Relaxed structures from a DFT study of Co substituting for Si at the coincidence interface of B20 CoSi(001) with TiN(001)

They can include metastable forms and reference structures, such as a clean host or a free molecule. Learned potentials proposed many of the starting structures, and made any amorphous part.

A slab (Co49N36Si47Ti36, net moment 3.8 μB), relaxed in r2SCAN with the first 34 atoms held:
168
Lattice="8.7644 0 0 0 8.7644 0 0 0 33.68" pbc="T T F"
N 5.925 0.057 12.906
N 0.026 2.94 12.932
N 5.936 2.935 12.901
N 2.962 5.871 12.94
Ti 4.413 7.338 12.945
N 0.021 0.053 12.96
N 2.968 0.06 12.958
Ti 1.506 1.495 13.048
N 2.959 2.928 12.961
Ti 4.426 4.424 12.954
Ti 1.547 7.343 13.03
Ti 1.539 4.403 13.104
Ti 7.34 4.397 13.105
N 0.063 5.878 13.096
Ti 7.326 7.345 13.13
Ti 4.462 1.491 13.195
N 5.85 5.879 13.174
Ti 7.349 1.504 13.584
Co 0.425 5.918 15.061
Co 5.097 5.923 15.191
Si 8.553 8.206 15.441
Co 5.052 1.561 15.507
Si 8.507 3.62 15.458
Si 4.158 3.701 15.461
Si 4.182 8.142 15.454
Co 0.649 1.554 15.553
Si 2.824 1.479 16.033
Si 2.768 5.881 15.992
Si 7.205 1.49 16.228
Co 1.906 3.776 16.232
Si 7.161 5.866 16.155
Co 1.953 8.06 16.233
Co 6.333 3.729 16.303
Co 6.362 8.09 16.288
N 1.509 1.493 6.53
N 4.429 1.494 6.511
N 7.352 1.493 6.497
N 1.51 4.419 6.54
N 4.428 4.418 6.543
N 7.352 4.42 6.538
N 1.51 7.334 6.548
N 4.428 7.336 6.54
N 7.353 7.333 6.538
Ti 0.048 0.032 6.705
Ti 2.967 0.035 6.708
Ti 5.892 0.03 6.698
Ti 0.048 2.957 6.702
Ti 2.967 2.954 6.707
Ti 5.892 2.958 6.698
Ti 0.043 5.875 6.743
Ti 2.968 5.876 6.726
Ti 5.897 5.877 6.731
N 0.045 0.035 8.723
N 2.968 0.034 8.712
N 5.895 0.037 8.709
Ti 1.502 1.494 8.748
Ti 4.429 1.495 8.713
Ti 7.358 1.495 8.695
N 0.045 2.952 8.72
N 2.969 2.954 8.715
N 5.894 2.951 8.708
Ti 1.5 4.409 8.75
N 2.967 5.875 8.719
N 5.894 5.876 8.748
Ti 7.354 7.338 8.746
Ti 4.434 4.41 8.768
Ti 7.355 4.413 8.75
N 0.048 5.876 8.773
Ti 1.501 7.341 8.771
Ti 4.434 7.341 8.764
N 7.357 1.494 10.832
Ti 2.952 5.871 10.845
Ti 0.014 0.045 10.902
Ti 2.98 0.045 10.86
Ti 5.913 0.063 10.866
N 1.499 1.493 10.894
N 4.435 1.496 10.885
Ti 0.023 2.946 10.894
Ti 2.974 2.946 10.868
Ti 5.916 2.923 10.864
N 1.5 4.407 10.939
N 4.438 4.41 10.883
N 7.351 4.419 10.933
Ti 0.044 5.873 10.917
Ti 5.899 5.878 10.879
N 1.498 7.346 10.931
N 4.437 7.341 10.878
N 7.351 7.332 10.938
Co 4.109 7.135 17.518
Co 8.518 7.139 17.516
Si 0.64 0.621 17.62
Si 4.993 0.62 17.614
Co 4.091 2.793 17.576
Co 8.498 2.813 17.622
Si 0.596 5.03 17.562
Si 4.971 5.03 17.554
Si 1.966 2.823 18.388
Si 6.343 2.829 18.422
Co 2.844 4.965 18.432
Si 1.979 7.187 18.371
Si 6.363 7.198 18.394
Co 2.86 0.564 18.459
Co 7.251 0.571 18.467
Co 7.231 4.972 18.453
Co 0.66 1.498 19.746
Co 5.037 1.497 19.741
Co 0.653 5.885 19.731
Co 5.03 5.881 19.721
Si 4.159 3.65 19.786
Si 8.553 3.658 19.805
Si 4.166 8.016 19.783
Si 8.556 8.017 19.785
Si 7.181 1.45 20.608
Si 2.798 1.45 20.598
Si 2.794 5.832 20.592
Si 7.174 5.834 20.601
Co 1.931 8.07 20.646
Co 6.31 8.067 20.644
Co 1.931 3.7 20.657
Co 6.302 3.697 20.657
Co 4.104 2.77 21.93
Co 8.493 2.775 21.931
Co 4.107 7.147 21.929
Co 8.493 7.154 21.926
Si 0.608 0.629 21.98
Si 4.988 0.625 21.974
Si 0.609 5.017 21.988
Si 4.979 5.013 21.98
Co 2.854 0.587 22.844
Co 7.224 0.582 22.842
Si 1.972 2.83 22.794
Si 6.359 2.824 22.792
Co 7.227 4.963 22.846
Si 1.974 7.206 22.795
Si 6.355 7.202 22.79
Co 2.843 4.976 22.867
Co 0.657 1.512 24.119
Co 5.048 1.517 24.108
Co 0.665 5.899 24.13
Co 5.044 5.89 24.116
Si 4.158 3.663 24.197
Si 8.538 3.655 24.201
Si 4.154 8.022 24.195
Si 8.529 8.03 24.188
Si 7.181 1.443 25.008
Si 2.795 1.464 24.979
Co 1.908 3.679 25.01
Co 6.294 3.666 25.016
Si 7.162 5.817 25.003
Co 1.907 8.079 25.003
Co 6.287 8.062 25.003
Si 2.752 5.857 25.088
Co 4.164 2.736 26.283
Co 8.55 2.74 26.306
Co 4.171 7.143 26.295
Co 8.471 7.117 26.287
Si 0.644 0.58 26.545
Si 5.04 0.599 26.542
Si 0.656 4.994 26.585
Si 5.025 4.984 26.556
Co 2.854 0.518 27.081
Co 7.216 0.526 27.129
Co 7.206 4.913 27.132
Si 2.02 2.726 27.155
Si 6.398 2.736 27.181
Co 2.864 4.859 27.156
Co 1.899 7.101 27.203
Si 6.347 7.117 27.175

A slab (Co49N36Si47Ti36, net moment 4.1 μB), relaxed in r2SCAN with the first 34 atoms held:
168
Lattice="8.7644 0 0 0 8.7644 0 0 0 33.68" pbc="T T F"
N 5.925 0.057 12.906
N 0.026 2.94 12.932
N 5.936 2.935 12.901
N 2.962 5.871 12.94
Ti 4.413 7.338 12.945
N 0.021 0.053 12.96
N 2.968 0.06 12.958
Ti 1.506 1.495 13.048
N 2.959 2.928 12.961
Ti 4.426 4.424 12.954
Ti 1.547 7.343 13.03
Ti 1.539 4.403 13.104
Ti 7.34 4.397 13.105
N 0.063 5.878 13.096
Ti 7.326 7.345 13.13
Ti 4.462 1.491 13.195
N 5.85 5.879 13.174
Ti 7.349 1.504 13.584
Co 0.425 5.918 15.061
Co 5.097 5.923 15.191
Si 8.553 8.206 15.441
Co 5.052 1.561 15.507
Si 8.507 3.62 15.458
Si 4.158 3.701 15.461
Si 4.182 8.142 15.454
Co 0.649 1.554 15.553
Si 2.824 1.479 16.033
Si 2.768 5.881 15.992
Si 7.205 1.49 16.228
Co 1.906 3.776 16.232
Si 7.161 5.866 16.155
Co 1.953 8.06 16.233
Co 6.333 3.729 16.303
Co 6.362 8.09 16.288
N 1.509 1.493 6.53
N 4.429 1.494 6.511
N 7.352 1.494 6.497
N 1.51 4.419 6.54
N 4.428 4.418 6.543
N 7.352 4.42 6.538
N 1.51 7.334 6.548
N 4.428 7.336 6.54
N 7.353 7.333 6.538
Ti 0.048 0.032 6.705
Ti 2.968 0.035 6.708
Ti 5.892 0.03 6.698
Ti 0.048 2.957 6.702
Ti 2.967 2.954 6.707
Ti 5.892 2.958 6.698
Ti 0.043 5.875 6.743
Ti 2.968 5.876 6.726
Ti 5.897 5.877 6.731
N 0.045 0.035 8.723
N 2.968 0.034 8.712
N 5.895 0.037 8.709
Ti 1.503 1.494 8.748
Ti 4.429 1.495 8.713
Ti 7.358 1.495 8.695
N 0.046 2.952 8.72
N 2.969 2.954 8.715
N 5.894 2.951 8.707
Ti 1.5 4.409 8.75
N 2.967 5.875 8.719
N 5.894 5.876 8.748
Ti 7.354 7.338 8.746
Ti 4.434 4.41 8.767
Ti 7.355 4.413 8.75
N 0.048 5.876 8.772
Ti 1.501 7.341 8.771
Ti 4.434 7.341 8.764
N 7.357 1.494 10.832
Ti 2.952 5.871 10.845
Ti 0.014 0.045 10.902
Ti 2.98 0.045 10.86
Ti 5.913 0.063 10.866
N 1.5 1.493 10.894
N 4.435 1.496 10.885
Ti 0.023 2.946 10.894
Ti 2.974 2.946 10.868
Ti 5.916 2.923 10.864
N 1.5 4.407 10.939
N 4.438 4.41 10.883
N 7.351 4.419 10.933
Ti 0.045 5.873 10.917
Ti 5.899 5.878 10.879
N 1.498 7.346 10.931
N 4.437 7.341 10.878
N 7.351 7.332 10.938
Co 4.108 7.137 17.519
Co 8.517 7.139 17.516
Si 0.64 0.622 17.621
Si 4.99 0.62 17.614
Co 4.087 2.794 17.575
Co 8.499 2.812 17.622
Si 0.595 5.03 17.559
Si 4.971 5.032 17.554
Si 1.964 2.821 18.391
Si 6.341 2.828 18.419
Co 2.845 4.965 18.433
Si 1.979 7.188 18.372
Si 6.363 7.2 18.395
Co 2.858 0.56 18.464
Co 7.249 0.573 18.466
Co 7.23 4.971 18.45
Co 5.032 1.498 19.738
Co 0.664 5.884 19.723
Co 5.028 5.887 19.724
Co 0.664 1.489 19.753
Si 4.16 3.652 19.785
Si 8.556 3.653 19.803
Si 4.165 8.018 19.794
Si 8.561 8.022 19.776
Si 2.796 1.449 20.61
Si 7.177 1.455 20.603
Co 1.935 3.694 20.65
Si 2.794 5.833 20.598
Si 7.169 5.828 20.593
Co 6.305 3.701 20.652
Co 1.929 8.077 20.666
Co 6.308 8.066 20.655
Co 4.112 2.778 21.926
Co 8.496 2.771 21.927
Co 4.095 7.148 21.944
Co 8.491 7.121 21.876
Si 0.589 0.593 22.046
Si 4.981 0.632 21.976
Si 0.621 5.005 21.981
Si 4.996 5.023 21.979
Co 7.174 0.62 22.802
Si 1.988 2.831 22.787
Si 6.355 2.829 22.79
Si 1.932 7.223 22.832
Si 6.409 7.221 22.832
Co 2.855 0.578 22.86
Co 2.86 4.966 22.857
Co 7.247 4.964 22.852
Co 5.056 1.511 24.128
Co 0.707 1.568 24.121
Co 5.062 5.892 24.118
Si 4.176 3.646 24.195
Si 8.544 3.647 24.206
Co 0.691 5.84 24.15
Si 4.159 8.021 24.201
Co 8.52 8.043 24.189
Si 2.806 1.444 25.017
Si 7.214 1.387 24.99
Co 1.929 3.678 25.029
Co 6.31 3.675 25.012
Si 2.82 5.81 25.026
Si 7.208 5.871 25.008
Co 1.971 8.014 25.056
Co 6.233 8.049 25.061
Co 4.166 2.737 26.295
Co 8.547 2.727 26.297
Co 4.172 7.105 26.324
Si 0.613 0.565 26.427
Co 8.58 7.096 26.377
Si 5.015 0.598 26.555
Si 0.675 4.944 26.608
Si 5.057 4.964 26.572
Co 2.817 0.532 27.146
Co 7.208 0.517 27.147
Co 7.24 4.899 27.125
Si 2.018 2.739 27.186
Si 6.405 2.729 27.162
Co 2.87 4.899 27.152
Si 2.053 7.093 27.221
Si 6.406 7.088 27.211

A slab (Co49N36Si47Ti36, net moment 3.3 μB), relaxed in r2SCAN with the first 34 atoms held:
168
Lattice="8.7644 0 0 0 8.7644 0 0 0 33.68" pbc="T T F"
N 5.925 0.057 12.906
N 0.026 2.94 12.932
N 5.936 2.935 12.901
N 2.962 5.871 12.94
Ti 4.413 7.338 12.945
N 0.021 0.053 12.96
N 2.968 0.06 12.958
Ti 1.506 1.495 13.048
N 2.959 2.928 12.961
Ti 4.426 4.424 12.954
Ti 1.547 7.343 13.03
Ti 1.539 4.403 13.104
Ti 7.34 4.397 13.105
N 0.063 5.878 13.096
Ti 7.326 7.345 13.13
Ti 4.462 1.491 13.195
N 5.85 5.879 13.174
Ti 7.349 1.504 13.584
Co 0.425 5.918 15.061
Co 5.097 5.923 15.191
Si 8.553 8.206 15.441
Co 5.052 1.561 15.507
Si 8.507 3.62 15.458
Si 4.158 3.701 15.461
Si 4.182 8.142 15.454
Co 0.649 1.554 15.553
Si 2.824 1.479 16.033
Si 2.768 5.881 15.992
Si 7.205 1.49 16.228
Co 1.906 3.776 16.232
Si 7.161 5.866 16.155
Co 1.953 8.06 16.233
Co 6.333 3.729 16.303
Co 6.362 8.09 16.288
Co 1.483 7.398 4.76
N 4.431 1.495 6.512
N 7.35 1.494 6.499
N 4.43 4.413 6.544
N 7.348 4.415 6.538
Ti 0.025 0.052 6.645
N 1.509 1.511 6.563
N 1.509 4.408 6.563
N 1.509 7.33 6.619
N 4.441 7.335 6.568
N 7.336 7.331 6.568
Ti 5.892 0.025 6.698
Ti 2.995 0.058 6.656
Ti 0.05 2.956 6.702
Ti 2.963 2.954 6.708
Ti 5.891 2.957 6.7
Ti 0.014 5.848 6.699
Ti 2.995 5.853 6.683
Ti 5.895 5.878 6.732
N 0.044 0.035 8.708
N 2.969 0.035 8.699
N 5.894 0.035 8.709
Ti 1.502 1.482 8.744
Ti 4.429 1.495 8.714
Ti 7.358 1.495 8.696
N 5.894 2.95 8.709
N 0.047 2.952 8.72
N 2.967 2.954 8.716
Ti 7.355 4.412 8.749
N 2.967 5.873 8.709
Ti 1.502 7.343 8.719
Ti 7.364 7.339 8.745
Ti 1.501 4.418 8.755
Ti 4.435 4.409 8.771
N 0.047 5.875 8.759
N 5.893 5.878 8.75
Ti 4.423 7.341 8.768
N 7.359 1.492 10.829
Ti 0.014 0.043 10.912
Ti 2.98 0.042 10.869
Ti 5.913 0.062 10.867
N 1.499 1.493 10.894
N 4.434 1.494 10.883
Ti 0.024 2.944 10.893
Ti 2.973 2.947 10.868
Ti 5.914 2.924 10.861
N 1.499 4.406 10.94
N 4.435 4.412 10.882
N 7.353 4.42 10.931
Ti 0.047 5.873 10.929
Ti 2.951 5.873 10.854
Ti 5.899 5.879 10.88
N 1.497 7.345 10.919
N 4.437 7.341 10.879
N 7.351 7.332 10.939
Co 4.11 7.135 17.517
Co 8.518 7.139 17.516
Si 0.64 0.621 17.62
Si 4.993 0.62 17.614
Co 4.092 2.793 17.576
Co 8.498 2.813 17.622
Si 0.597 5.031 17.561
Si 4.972 5.03 17.554
Si 1.966 2.823 18.387
Si 6.342 2.828 18.422
Co 2.844 4.965 18.432
Si 1.979 7.187 18.371
Si 6.364 7.198 18.394
Co 2.86 0.564 18.458
Co 7.25 0.572 18.468
Co 7.231 4.973 18.452
Co 0.66 1.498 19.747
Co 5.036 1.496 19.742
Co 0.654 5.886 19.73
Co 5.03 5.882 19.721
Si 4.158 3.65 19.786
Si 8.552 3.658 19.805
Si 4.165 8.017 19.783
Si 8.557 8.018 19.784
Si 2.799 1.451 20.597
Si 7.18 1.451 20.608
Si 2.794 5.832 20.592
Si 7.174 5.834 20.6
Co 1.932 8.07 20.648
Co 6.309 8.068 20.645
Co 1.931 3.7 20.657
Co 6.302 3.696 20.655
Co 4.105 2.77 21.932
Co 8.492 2.777 21.931
Co 4.103 7.148 21.931
Co 8.493 7.155 21.924
Si 0.604 0.627 21.978
Si 4.988 0.625 21.976
Si 0.609 5.02 21.983
Si 4.978 5.013 21.976
Co 2.849 0.585 22.843
Co 7.225 0.582 22.844
Si 1.972 2.833 22.791
Si 6.354 2.825 22.791
Co 7.225 4.965 22.845
Si 1.973 7.211 22.806
Si 6.359 7.206 22.787
Co 2.846 4.98 22.871
Co 0.656 1.513 24.113
Co 5.037 1.516 24.113
Co 0.66 5.896 24.123
Co 5.049 5.899 24.106
Si 4.153 3.666 24.197
Si 8.534 3.656 24.19
Si 4.148 8.029 24.202
Si 8.538 8.021 24.204
Si 7.162 1.441 24.999
Si 2.79 1.458 24.973
Co 1.911 3.677 25.015
Co 6.281 3.68 25.013
Si 7.173 5.835 25.006
Co 1.909 8.073 25.038
Co 6.298 8.057 24.995
Si 2.731 5.887 25.091
Co 4.138 2.744 26.291
Co 8.514 2.736 26.277
Co 4.194 7.137 26.266
Co 8.522 7.093 26.32
Si 0.615 0.599 26.488
Si 5.029 0.585 26.544
Si 0.614 4.932 26.53
Si 5.021 5.004 26.545
Co 2.826 0.516 27.066
Co 7.208 0.538 27.129
Co 7.203 4.912 27.127
Si 1.976 2.721 27.172
Si 6.378 2.744 27.173
Co 2.823 4.887 27.162
Si 6.382 7.122 27.18

A slab (Co49N36Si47Ti36, net moment 7.4 μB), relaxed in r2SCAN with the first 34 atoms held:
168
Lattice="8.7644 0 0 0 8.7644 0 0 0 33.68" pbc="T T F"
N 5.925 0.057 12.906
N 0.026 2.94 12.932
N 5.936 2.935 12.901
N 2.962 5.871 12.94
Ti 4.413 7.338 12.945
N 0.021 0.053 12.96
N 2.968 0.06 12.958
Ti 1.506 1.495 13.048
N 2.959 2.928 12.961
Ti 4.426 4.424 12.954
Ti 1.547 7.343 13.03
Ti 1.539 4.403 13.104
Ti 7.34 4.397 13.105
N 0.063 5.878 13.096
Ti 7.326 7.345 13.13
Ti 4.462 1.491 13.195
N 5.85 5.879 13.174
Ti 7.349 1.504 13.584
Co 0.425 5.918 15.061
Co 5.097 5.923 15.191
Si 8.553 8.206 15.441
Co 5.052 1.561 15.507
Si 8.507 3.62 15.458
Si 4.158 3.701 15.461
Si 4.182 8.142 15.454
Co 0.649 1.554 15.553
Si 2.824 1.479 16.033
Si 2.768 5.881 15.992
Si 7.205 1.49 16.228
Co 1.906 3.776 16.232
Si 7.161 5.866 16.155
Co 1.953 8.06 16.233
Co 6.333 3.729 16.303
Co 6.362 8.09 16.288
N 1.509 1.493 6.53
N 4.429 1.494 6.511
N 7.352 1.493 6.497
N 1.51 4.418 6.54
N 4.427 4.417 6.543
N 7.352 4.42 6.538
N 1.509 7.334 6.548
N 4.428 7.335 6.54
N 7.353 7.333 6.538
Ti 0.048 0.031 6.705
Ti 2.967 0.035 6.708
Ti 5.892 0.03 6.698
Ti 0.048 2.956 6.702
Ti 2.967 2.953 6.707
Ti 5.892 2.958 6.698
Ti 0.043 5.875 6.743
Ti 2.968 5.876 6.726
Ti 5.896 5.877 6.731
N 0.045 0.035 8.723
N 2.968 0.034 8.712
N 5.895 0.037 8.709
Ti 1.502 1.494 8.748
Ti 4.429 1.495 8.713
Ti 7.358 1.495 8.695
N 0.045 2.952 8.72
N 2.969 2.954 8.715
N 5.894 2.951 8.708
Ti 1.5 4.409 8.75
N 2.967 5.875 8.719
N 5.894 5.876 8.748
Ti 7.354 7.338 8.746
Ti 4.434 4.41 8.768
Ti 7.355 4.413 8.75
N 0.048 5.876 8.773
Ti 1.501 7.341 8.771
Ti 4.434 7.341 8.765
N 7.357 1.494 10.832
Ti 2.952 5.871 10.845
Ti 0.014 0.045 10.902
Ti 2.98 0.045 10.86
Ti 5.913 0.063 10.866
N 1.499 1.493 10.894
N 4.435 1.496 10.885
Ti 0.023 2.946 10.894
Ti 2.974 2.946 10.868
Ti 5.916 2.923 10.864
N 1.5 4.407 10.939
N 4.438 4.41 10.883
N 7.351 4.419 10.933
Ti 0.044 5.872 10.917
Ti 5.899 5.878 10.879
N 1.498 7.346 10.931
N 4.437 7.34 10.878
N 7.351 7.332 10.938
Co 4.11 7.135 17.517
Co 8.518 7.138 17.516
Si 0.64 0.621 17.619
Si 4.992 0.62 17.613
Co 4.091 2.794 17.576
Co 8.498 2.813 17.624
Si 0.596 5.029 17.563
Si 4.971 5.03 17.554
Si 1.966 2.823 18.389
Si 6.341 2.83 18.422
Co 2.842 4.962 18.433
Si 1.979 7.185 18.369
Si 6.362 7.197 18.393
Co 2.859 0.566 18.456
Co 7.25 0.572 18.467
Co 7.232 4.972 18.455
Co 0.655 1.5 19.744
Co 5.035 1.498 19.741
Co 0.655 5.882 19.734
Co 5.027 5.881 19.722
Si 4.159 3.651 19.788
Si 8.554 3.657 19.81
Si 4.166 8.017 19.78
Si 8.554 8.016 19.781
Si 2.794 1.45 20.591
Si 7.178 1.457 20.606
Si 2.798 5.828 20.59
Si 7.17 5.837 20.6
Co 1.93 8.068 20.639
Co 6.31 8.07 20.643
Co 1.937 3.692 20.681
Co 6.298 3.7 20.658
Co 4.099 2.76 21.933
Co 8.493 2.771 21.944
Co 4.101 7.155 21.931
Co 8.488 7.152 21.924
Si 0.599 0.628 21.966
Si 4.99 0.625 21.971
Si 0.602 5.008 21.983
Si 4.982 5.019 21.99
Co 2.831 0.571 22.83
Co 7.228 0.587 22.84
Si 6.363 2.848 22.796
Si 1.97 7.201 22.775
Si 6.345 7.215 22.791
Si 1.997 2.801 22.852
Co 2.851 4.957 22.869
Co 7.216 4.987 22.852
Co 0.646 1.494 24.124
Co 5.085 1.538 24.089
Co 0.667 5.909 24.107
Co 5.032 5.917 24.133
Si 8.523 3.67 24.185
Si 8.526 8.037 24.178
Si 4.132 8.091 24.233
Si 4.117 3.606 24.257
Si 7.172 1.479 25.008
Co 6.285 3.711 25.035
Co 1.862 3.753 25.012
Si 2.796 5.847 25.02
Si 7.165 5.856 25.011
Co 1.891 8.052 25.003
Co 6.288 8.082 25.013
Co 2.843 1.495 25.084
Co 8.542 2.78 26.286
Co 4.16 7.14 26.316
Co 8.542 7.157 26.281
Co 4.244 2.807 26.422
Si 0.665 0.648 26.498
Si 5.015 0.614 26.529
Si 0.651 5.016 26.561
Si 5.043 5.014 26.614
Co 7.228 0.578 27.125
Si 2.028 2.751 27.131
Co 2.831 4.944 27.15
Co 7.245 4.972 27.138
Co 2.839 0.506 27.165
Si 6.452 2.806 27.227
Si 1.998 7.113 27.191
Si 6.404 7.172 27.184

A slab (Co48N36Si48Ti36, net moment 0.7 μB), relaxed in r2SCAN with the first 34 atoms held:
168
Lattice="8.7644 0 0 0 8.7644 0 0 0 33.68" pbc="T T F"
N 5.925 0.057 12.906
N 0.026 2.94 12.932
N 5.936 2.935 12.901
N 2.962 5.871 12.94
Ti 4.413 7.338 12.945
N 0.021 0.053 12.96
N 2.968 0.06 12.958
Ti 1.506 1.495 13.048
N 2.959 2.928 12.961
Ti 4.426 4.424 12.954
Ti 1.547 7.343 13.03
Ti 1.539 4.403 13.104
Ti 7.34 4.397 13.105
N 0.063 5.878 13.096
Ti 7.326 7.345 13.13
Ti 4.462 1.491 13.195
N 5.85 5.879 13.174
Ti 7.349 1.504 13.584
Co 0.425 5.918 15.061
Co 5.097 5.923 15.191
Si 8.553 8.206 15.441
Co 5.052 1.561 15.507
Si 8.507 3.62 15.458
Si 4.158 3.701 15.461
Si 4.182 8.142 15.454
Co 0.649 1.554 15.553
Si 2.824 1.479 16.033
Si 2.768 5.881 15.992
Si 7.205 1.49 16.228
Co 1.906 3.776 16.232
Si 7.161 5.866 16.155
Co 1.953 8.06 16.233
Co 6.333 3.729 16.303
Co 6.362 8.09 16.288
N 1.508 1.493 6.53
N 4.429 1.494 6.511
N 7.351 1.493 6.497
N 1.51 4.418 6.54
N 4.427 4.417 6.543
N 7.352 4.42 6.538
N 1.509 7.334 6.548
N 4.428 7.335 6.541
N 7.353 7.333 6.538
Ti 0.048 0.031 6.705
Ti 2.967 0.035 6.708
Ti 5.892 0.03 6.698
Ti 0.048 2.956 6.702
Ti 2.967 2.953 6.707
Ti 5.892 2.958 6.698
Ti 0.043 5.875 6.743
Ti 2.967 5.876 6.726
Ti 5.896 5.876 6.731
N 0.045 0.035 8.723
N 2.968 0.034 8.712
N 5.895 0.037 8.709
Ti 1.502 1.494 8.748
Ti 4.429 1.496 8.713
Ti 7.358 1.495 8.695
N 0.045 2.952 8.72
N 2.969 2.954 8.715
N 5.894 2.951 8.707
Ti 1.5 4.409 8.75
N 2.967 5.875 8.719
N 5.893 5.876 8.748
Ti 7.354 7.339 8.746
Ti 4.434 4.41 8.768
Ti 7.354 4.413 8.751
N 0.047 5.876 8.773
Ti 1.501 7.341 8.771
Ti 4.434 7.341 8.765
N 7.357 1.494 10.832
Ti 2.952 5.871 10.845
Ti 0.014 0.045 10.902
Ti 2.98 0.045 10.859
Ti 5.913 0.064 10.865
N 1.499 1.493 10.894
N 4.435 1.497 10.885
Ti 0.023 2.946 10.894
Ti 2.974 2.947 10.868
Ti 5.916 2.923 10.864
N 1.5 4.407 10.939
N 4.437 4.411 10.883
N 7.351 4.42 10.934
Ti 0.044 5.873 10.917
Ti 5.899 5.878 10.879
N 1.498 7.346 10.931
N 4.437 7.341 10.878
N 7.351 7.332 10.938
Co 4.11 7.135 17.518
Co 8.517 7.139 17.516
Si 0.64 0.621 17.62
Si 4.992 0.62 17.615
Co 4.092 2.793 17.576
Co 8.498 2.812 17.622
Si 0.596 5.03 17.561
Si 4.971 5.03 17.554
Si 1.966 2.822 18.388
Si 6.342 2.828 18.422
Co 2.844 4.964 18.432
Si 1.979 7.187 18.371
Si 6.363 7.198 18.394
Co 2.859 0.564 18.46
Co 7.25 0.571 18.468
Co 7.23 4.972 18.453
Co 0.659 1.498 19.747
Co 5.036 1.496 19.743
Co 0.652 5.884 19.729
Co 5.03 5.881 19.721
Si 4.158 3.65 19.786
Si 8.551 3.656 19.805
Si 4.167 8.017 19.783
Si 8.556 8.017 19.785
Si 2.798 1.449 20.602
Si 7.18 1.45 20.609
Si 2.794 5.832 20.589
Si 7.174 5.834 20.601
Co 1.929 8.068 20.645
Co 6.311 8.068 20.646
Co 1.929 3.696 20.655
Co 6.303 3.695 20.656
Co 4.107 2.771 21.93
Co 8.492 2.773 21.933
Co 4.11 7.151 21.926
Co 8.493 7.153 21.929
Si 0.606 0.627 21.981
Si 4.986 0.626 21.979
Si 0.605 5.015 21.98
Si 4.983 5.014 21.977
Co 2.844 0.581 22.849
Co 7.224 0.58 22.848
Si 1.972 2.822 22.793
Si 6.354 2.822 22.793
Co 2.843 4.965 22.849
Co 7.224 4.966 22.848
Si 1.974 7.204 22.79
Si 6.354 7.203 22.791
Co 0.662 1.51 24.123
Co 5.044 1.51 24.121
Co 0.663 5.893 24.123
Co 5.045 5.892 24.123
Si 4.153 3.65 24.195
Si 8.536 3.65 24.194
Si 4.154 8.029 24.193
Si 8.537 8.031 24.194
Si 2.787 1.445 25.009
Si 7.169 1.445 25.008
Co 1.906 3.674 25.018
Co 6.288 3.673 25.017
Si 2.788 5.827 25.009
Si 7.17 5.828 25.008
Co 1.907 8.056 25.017
Co 6.288 8.056 25.017
Co 4.148 2.74 26.295
Co 8.53 2.741 26.295
Co 4.148 7.123 26.295
Co 8.53 7.123 26.295
Si 0.637 0.595 26.557
Si 5.02 0.594 26.56
Si 0.638 4.977 26.56
Si 5.02 4.977 26.56
Co 2.825 0.535 27.134
Co 7.207 0.535 27.133
Co 2.826 4.917 27.134
Co 7.208 4.917 27.133
Si 2.006 2.743 27.18
Si 6.389 2.743 27.18
Si 2.007 7.125 27.18
Si 6.389 7.125 27.18
